Relaxed structures from a DFT study of gaseous InMe2(Me-amd); name: (N,N'-dimethylacetamidinato)dimethylindium

They can include metastable forms and fragments. An ion may have rearranged or come apart. Learned potentials proposed many of the starting structures.

The neutral form of InMe2(Me-amd) (6 C, 15 H, 1 In and 2 N atoms, singlet), relaxed in ωB97X-D3(BJ):
24
pbc="F F F"
In -0.106 -0.145 1.536
C 1.154 -1.658 2.386
H 1.847 -1.231 3.129
H 0.559 -2.434 2.892
H 1.748 -2.137 1.593
C -1.495 1.199 2.464
H -1.003 1.823 3.226
H -1.936 1.861 1.704
H -2.31 0.648 2.96
C -1.717 -1.56 -1.218
N -0.789 -0.719 -0.499
C 0.07 0.097 -1.093
C 0.194 0.261 -2.586
N 0.835 0.778 -0.249
C 1.833 1.72 -0.701
H -2.313 -2.134 -0.493
H -2.429 -0.984 -1.838
H -1.213 -2.294 -1.874
H 1.212 -0.006 -2.909
H 0.031 1.314 -2.863
H -0.523 -0.361 -3.135
H 2.607 1.251 -1.336
H 1.399 2.563 -1.271
H 2.346 2.149 0.172

The cation of InMe2(Me-amd) (6 C, 15 H, 1 In and 2 N atoms, charge +1, doublet), relaxed in ωB97X-D3(BJ):
24
pbc="F F F"
In -0.13 -0.17 1.792
C 1.225 -1.707 2.288
H 1.997 -1.333 2.977
H 0.701 -2.537 2.784
H 1.715 -2.087 1.38
C -1.56 1.27 2.365
H -1.134 1.967 3.101
H -1.895 1.84 1.487
H -2.432 0.782 2.825
C -1.709 -1.566 -1.139
N -0.779 -0.713 -0.435
C 0.068 0.096 -1.07
C 0.194 0.258 -2.555
N 0.815 0.763 -0.186
C 1.82 1.705 -0.616
H -2.281 -2.158 -0.415
H -2.41 -0.961 -1.739
H -1.176 -2.248 -1.823
H 1.202 -0.047 -2.88
H 0.064 1.315 -2.833
H -0.543 -0.339 -3.103
H 2.552 1.219 -1.283
H 1.355 2.533 -1.18
H 2.342 2.115 0.257

The anion of InMe2(Me-amd) (6 C, 15 H, 1 In and 2 N atoms, charge -1, doublet), relaxed in ωB97X-D3(BJ):
24
pbc="F F F"
In -0.786 -0.494 1.736
C 0.84 -1.762 2.544
H 1.737 -1.146 2.735
H 0.548 -2.25 3.489
H 1.106 -2.547 1.816
C -0.695 1.606 2.432
H 0.293 1.832 2.873
H -0.863 2.29 1.583
H -1.464 1.811 3.196
C -1.306 -1.299 -1.244
N -0.459 -0.433 -0.443
C 0.52 0.295 -1.041
C 1.697 0.611 -0.131
N 0.621 0.759 -2.253
C -0.542 0.806 -3.117
H -1.679 -2.116 -0.602
H -2.199 -0.815 -1.683
H -0.739 -1.764 -2.071
H 1.367 1.237 0.713
H 2.462 1.159 -0.697
H 2.127 -0.31 0.292
H -0.758 -0.138 -3.653
H -1.464 1.094 -2.577
H -0.365 1.572 -3.894
